Relaxed structures: Pm-3m SrTiO3(110) on P21/c La2Si2O7(011)

4 cells of SrTiO3(110) on 1 of La2Si2O7(011), with [1-10] along [100]; the film is strained by +1.1% and −1.7% in the plane and +0.3% along its normal. The learned potential PET-MAD placed the film on the substrate, for up to three pairs of terminations. DFT then relaxed up to 6 Å on each side of the interface, with the rest of the substrate held and the rest of the film rigid, and the same atoms of each slab alone.

The strained slab of Pm-3m SrTiO3(110) alone (84 O, 28 Sr and 28 Ti atoms), relaxed in r2SCAN+rVV10:
140
Lattice="5.4243 0 0 -0.0936 15.7818 0 0 0 32" pbc="T T F"
O 0.329 0.671 6.671
O 0.306 4.616 6.671
O 0.282 8.562 6.671
O 0.259 12.507 6.671
O 2.075 2.645 7.625
O 2.049 6.59 7.626
O 2.028 10.536 7.625
O 2.002 14.481 7.627
Ti 1.721 0.683 7.723
Sr 4.613 2.647 7.702
Ti 1.697 4.628 7.723
Sr 4.589 6.593 7.7
Ti 1.674 8.574 7.723
Sr 4.566 10.538 7.702
Ti 1.651 12.519 7.723
Sr 4.542 14.483 7.7
O 3.515 0.667 8.904
O 3.492 4.614 8.905
O 3.468 8.558 8.905
O 3.445 12.504 8.904
O 0.796 0.677 9.279
O 0.772 4.619 9.279
O 0.749 8.568 9.279
O 0.726 12.51 9.279
Ti 4.587 0.698 10.439
Ti 4.563 4.644 10.439
Ti 4.54 8.589 10.439
Ti 4.516 12.534 10.439
O 4.643 2.642 10.451
Sr 1.897 2.658 10.508
Sr 1.874 6.603 10.506
O 4.623 6.587 10.451
Sr 1.851 10.549 10.508
O 4.597 10.533 10.451
Sr 1.827 14.494 10.506
O 4.576 14.478 10.45
O 3.222 0.674 11.766
O 3.199 4.62 11.767
O 3.176 8.565 11.766
O 3.152 12.511 11.766
O 0.509 0.671 11.911
O 0.486 4.616 11.911
O 0.462 8.562 11.911
O 0.439 12.507 11.911
Ti 1.899 0.676 13.221
O 1.887 2.648 13.221
Sr 4.6 2.648 13.221
Ti 1.876 4.621 13.221
O 1.864 6.594 13.221
Sr 4.576 6.594 13.221
Ti 1.852 8.567 13.221
O 1.841 10.539 13.221
Sr 4.553 10.539 13.221
Ti 1.829 12.512 13.221
O 1.817 14.485 13.221
Sr 4.529 14.485 13.221
O 0.543 0.676 14.605
O 3.255 0.676 14.605
O 0.52 4.621 14.605
O 3.232 4.621 14.605
O 0.496 8.567 14.605
O 3.209 8.567 14.605
O 0.473 12.512 14.605
O 3.185 12.512 14.605
Ti 4.611 0.676 15.99
Sr 1.887 2.648 15.99
O 4.6 2.648 15.99
Ti 4.588 4.621 15.99
Sr 1.864 6.594 15.99
O 4.576 6.594 15.99
Ti 4.565 8.567 15.99
Sr 1.841 10.539 15.99
O 4.553 10.539 15.99
Ti 4.541 12.512 15.99
Sr 1.817 14.485 15.99
O 4.529 14.485 15.99
O 0.543 0.676 17.374
O 3.255 0.676 17.374
O 0.52 4.621 17.374
O 3.232 4.621 17.374
O 0.496 8.567 17.374
O 3.209 8.567 17.374
O 0.473 12.512 17.374
O 3.185 12.512 17.374
Ti 1.899 0.676 18.758
O 1.887 2.648 18.758
Sr 4.6 2.648 18.758
Ti 1.876 4.621 18.758
O 1.864 6.594 18.758
Sr 4.576 6.594 18.758
Ti 1.852 8.567 18.758
O 1.841 10.539 18.758
Sr 4.553 10.539 18.758
Ti 1.829 12.512 18.758
O 1.817 14.485 18.758
Sr 4.529 14.485 18.758
O 0.543 0.676 20.143
O 3.255 0.676 20.143
O 0.52 4.621 20.143
O 3.232 4.621 20.143
O 0.496 8.567 20.143
O 3.209 8.567 20.143
O 0.473 12.512 20.143
O 3.185 12.512 20.143
Ti 4.56 0.68 21.54
O 4.607 2.646 21.525
Sr 1.866 2.653 21.483
Ti 4.537 4.625 21.54
Sr 1.843 6.599 21.483
O 4.584 6.592 21.525
Ti 4.513 8.571 21.54
Sr 1.819 10.544 21.483
O 4.56 10.537 21.525
Ti 4.49 12.516 21.54
Sr 1.796 14.49 21.483
O 4.537 14.483 21.525
O 0.736 0.676 22.747
O 0.713 4.621 22.747
O 0.689 8.567 22.747
O 0.666 12.512 22.747
O 3.451 0.67 23.045
O 3.427 4.615 23.045
O 3.404 8.561 23.045
O 3.38 12.506 23.045
Ti 1.666 0.676 24.294
Sr 4.56 2.644 24.267
Ti 1.643 4.622 24.294
Sr 4.537 6.59 24.267
Ti 1.619 8.567 24.294
Sr 4.513 10.535 24.267
Ti 1.596 12.513 24.294
Sr 4.49 14.481 24.267
O 2.04 2.647 24.404
O 2.017 6.593 24.404
O 1.994 10.538 24.404
O 1.97 14.484 24.404
O 0.269 0.672 25.339
O 0.245 4.617 25.339
O 0.222 8.563 25.339
O 0.198 12.508 25.339
